Relaxed structures from a DFT study of these cases:
- an N dangling bond (backed by three Ga) with added H near the interface of SiO2 on the polar faces of GaN
- an N dangling bond (backed by three Ga) near the interface of SiO2 on the polar faces of GaN

They can include metastable forms and reference structures, such as a clean host or a free molecule. Learned potentials proposed many of the starting structures, and made any amorphous part.

A periodic cell (Ga79H5N75O73Si33, charge +1), relaxed in HSE06:
265
Lattice="11.4786 0 0 -0.4415 11.4701 0 0.483 -0.349 25.1699" pbc="T T T"
N 2.302 8.869 0.445
N 8.458 7.223 0.51
N 4.594 11.131 0.614
N 9.369 4.198 0.709
N 6.241 4.896 0.747
N 3.222 5.752 0.716
N 0.117 6.505 0.718
N 5.411 8.029 0.694
N 10.71 9.584 0.834
N 1.894 0.478 0.872
N 10.307 1.202 0.926
N 7.194 1.939 0.906
N 7.718 10.368 0.857
N 4.11 2.734 0.972
N 0.996 3.495 1.121
Ga 4.074 9.365 1.219
Ga 11.091 4.781 1.333
Ga 8.002 5.456 1.26
Ga 1.881 7.083 1.258
Ga 10.247 7.759 1.251
Ga 7.197 8.562 1.325
Ga 1.03 10.1 1.322
Ga 6.756 0.125 1.391
Ga 3.725 0.893 1.362
Ga 8.969 2.445 1.441
Ga 2.792 4.022 1.428
Ga 4.999 6.224 1.367
Ga 0.555 1.688 1.514
Ga 5.882 3.203 1.525
Ga 9.448 10.897 1.5
N 1.898 7.057 3.246
N 10.249 7.784 3.243
N 4.09 9.326 3.222
N 3.678 0.897 3.341
N 11.15 4.731 3.334
N 8.056 5.505 3.253
N 4.984 6.266 3.311
N 7.189 8.542 3.279
N 1.02 10.075 3.285
N 6.75 0.127 3.35
N 8.947 2.444 3.394
N 5.867 3.2 3.438
N 2.769 3.986 3.389
N 9.413 10.85 3.422
N 0.575 1.676 3.455
Ga 3.219 5.796 3.946
Ga 0.125 6.551 3.897
Ga 8.504 7.269 3.936
Ga 5.414 8.06 3.922
Ga 2.351 8.827 3.931
Ga 10.74 9.549 3.949
Ga 1.919 0.37 3.974
Ga 10.269 1.168 4.035
Ga 7.183 1.904 4.011
Ga 4.094 2.676 4.007
Ga 1.002 3.478 4.002
Ga 9.355 4.243 3.959
Ga 6.311 5.006 3.978
Ga 7.63 10.318 3.973
Ga 4.546 11.082 3.963
N 1.893 0.381 5.923
N 7.173 1.916 5.944
N 0.997 3.461 5.933
N 9.375 4.246 5.91
N 6.304 5.004 5.924
N 3.226 5.761 5.892
N 0.125 6.519 5.87
N 8.504 7.277 5.897
N 5.423 8.05 5.893
N 2.348 8.827 5.891
N 10.746 9.555 5.899
N 7.633 10.322 5.926
N 4.543 11.09 5.925
N 10.284 1.162 5.976
N 4.075 2.695 5.954
Ga 8.936 2.451 6.538
Ga 11.146 4.732 6.532
Ga 1.904 7.039 6.499
Ga 10.264 7.792 6.534
Ga 9.41 10.812 6.548
Ga 6.754 0.127 6.569
Ga 3.652 0.89 6.558
Ga 0.593 1.668 6.573
Ga 5.861 3.219 6.555
Ga 2.752 3.993 6.559
Ga 8.05 5.513 6.59
Ga 4.987 6.273 6.569
Ga 7.185 8.547 6.569
Ga 4.112 9.31 6.573
Ga 1.012 10.077 6.577
N 1.925 7.037 8.429
N 6.763 0.132 8.521
N 3.641 0.896 8.505
N 0.606 1.663 8.523
N 8.921 2.449 8.461
N 5.842 3.223 8.498
N 2.716 4.004 8.498
N 11.141 4.709 8.473
N 8.031 5.503 8.549
N 4.985 6.265 8.531
N 10.263 7.791 8.486
N 7.196 8.55 8.53
N 4.126 9.309 8.544
N 1.014 10.087 8.549
N 9.434 10.803 8.493
Ga 10.266 1.165 9.013
Ga 0.155 6.516 8.998
Ga 7.162 1.941 9.128
Ga 4.051 2.72 9.061
Ga 9.369 4.215 9.128
Ga 2.334 8.793 9.136
Ga 4.546 11.126 9.125
Ga 1.907 0.39 9.233
Ga 0.973 3.451 9.191
Ga 6.263 4.978 9.239
Ga 3.213 5.767 9.171
Ga 8.509 7.278 9.197
Ga 5.46 8.021 9.205
Ga 10.747 9.537 9.209
Ga 7.672 10.334 9.165
N 10.231 1.178 10.885
N 3.985 2.752 10.941
N 0.22 6.515 10.862
N 7.122 1.951 11.071
N 9.355 4.201 11.06
N 3.222 5.759 11.099
N 2.372 8.795 11.083
N 7.74 10.363 11.108
N 4.532 11.145 11.103
N 0.894 3.423 11.21
N 6.215 4.949 11.246
N 8.507 7.265 11.169
N 5.481 8.046 11.218
N 10.789 9.48 11.244
N 1.929 0.402 11.28
Ga 4.128 9.336 11.471
Ga 11.099 4.837 11.606
Ga 6.8 0.155 11.694
Ga 3.749 1.042 11.739
Ga 0.428 1.56 11.709
Ga 8.92 2.41 11.656
Ga 5.719 3.112 11.724
Ga 10.343 7.589 11.671
Ga 9.536 10.903 11.673
Ga 2.715 3.989 11.776
Ga 8.018 5.445 11.766
Ga 1.891 7 11.762
Ga 7.268 8.616 11.882
Ga 1.093 10.03 11.92
Ga 4.917 6.263 11.957
O 10.624 6.046 13.047
O 10.968 0.34 13.167
O 4.875 2.05 13.197
H 2.738 3.926 13.309
H 1.665 6.933 13.281
O 6.645 -0.16 13.432
O 8.948 1.991 13.415
O 8.19 5.298 13.551
O 7.395 8.945 13.669
O 1.482 9.762 13.658
O 4.791 6.372 13.776
Si 9.829 0.931 14.241
Si 9.604 5.574 14.242
Si 7.074 10.364 14.392
O 8.507 11.118 14.712
Si 4.952 2.42 14.807
O 6.055 3.625 14.877
O 10.154 4.247 14.949
O 3.146 8.055 14.896
Si 2.384 9.479 14.948
O 3.554 10.613 14.97
Si 3.924 6.656 15.11
O 3.501 2.909 15.317
O 2.807 5.469 15.286
O 9.618 6.819 15.273
O 10.583 1.678 15.454
O 5.412 1.189 15.729
O 0.979 3.489 15.683
O 6.113 10.251 15.703
Si 10.891 3.2 15.931
Si 2.486 4.017 15.922
O 7.37 5.828 16.026
Si 4.741 11.071 15.979
Si 6.775 4.303 16.166
O 1.528 9.548 16.3
Si 8.516 6.93 16.439
O 4.774 6.76 16.524
O 7.902 3.287 16.703
O 8.189 8.506 16.662
O 10.499 9.849 16.856
O 5.623 4.431 17.3
O 10.345 3.341 17.464
O 2.626 4.129 17.502
Si 0.491 9.576 17.509
Si 9.023 9.633 17.492
O 4.248 10.799 17.492
O 8.117 10.959 17.682
Si 5.27 5.923 17.848
O 9.114 6.45 17.86
Si 8.818 3.193 18.045
O 0.534 8.156 18.309
O 0.904 10.783 18.525
O 6.603 6.418 18.675
O 8.572 1.808 18.818
Si 2.752 4.861 18.916
O 4.067 5.814 18.914
Si 4.889 -0.193 19.026
Si 8.017 0.305 18.989
O 9.382 9.187 19.012
O 8.356 4.35 19.091
Si 8.133 5.956 19.055
O 6.43 0.253 19.153
O 1.464 5.79 19.216
O 4.005 1.141 19.293
Si 0.994 7.288 19.599
O 2.916 3.641 19.94
O 4.033 10.032 20.007
Si 1.198 -0.148 20.051
O 1.65 1.39 20.273
Si 3.129 2.087 20.281
O 2.267 8.033 20.257
O 8.162 11.078 20.336
O 8.6 6.614 20.446
Si 9.438 10.099 20.355
O 10.704 11.089 20.488
O 11.232 7.127 20.652
Si 2.871 9.368 20.936
O 1.687 10.459 21.045
Si 9.766 7.361 21.283
O 9.478 8.946 21.473
O 3.941 2.189 21.674
O 5.362 0.059 22.34
O 3.239 8.943 22.472
Si 4.826 1.488 22.804
O 9.651 6.761 22.814
O 5.735 8.975 23.424
O 4.93 4.505 23.495
O 1.121 7.668 23.535
O 9.779 2.241 23.638
O 6.027 2.259 23.585
O 8.362 4.424 23.645
O 11.052 4.617 23.562
O 2.334 5.067 23.562
O 6.977 6.58 23.662
O 7.793 -0.231 23.832
O 1.128 1.227 23.799
O 4.278 6.933 23.818
Si 2.29 8.722 23.781
O 8.326 8.652 23.84
Ga 5.609 10.715 23.776
Ga 0.77 5.912 23.911
Si 8.531 7.067 23.934
O 1.649 10.223 23.894
O 9.916 10.67 23.86
O 3.712 1.034 23.965
Si 9.79 3.782 24.046
Ga 6.602 4.016 23.955
Ga 10.862 0.911 24.106
Si 3.784 5.403 24.081
Si 5.741 7.573 24.092
Si 2.322 0.3 24.279
Si 8.448 10.182 24.258
H 11.138 9.36 24.99
H 7.65 1.553 25.052
H 4.673 2.398 25.126
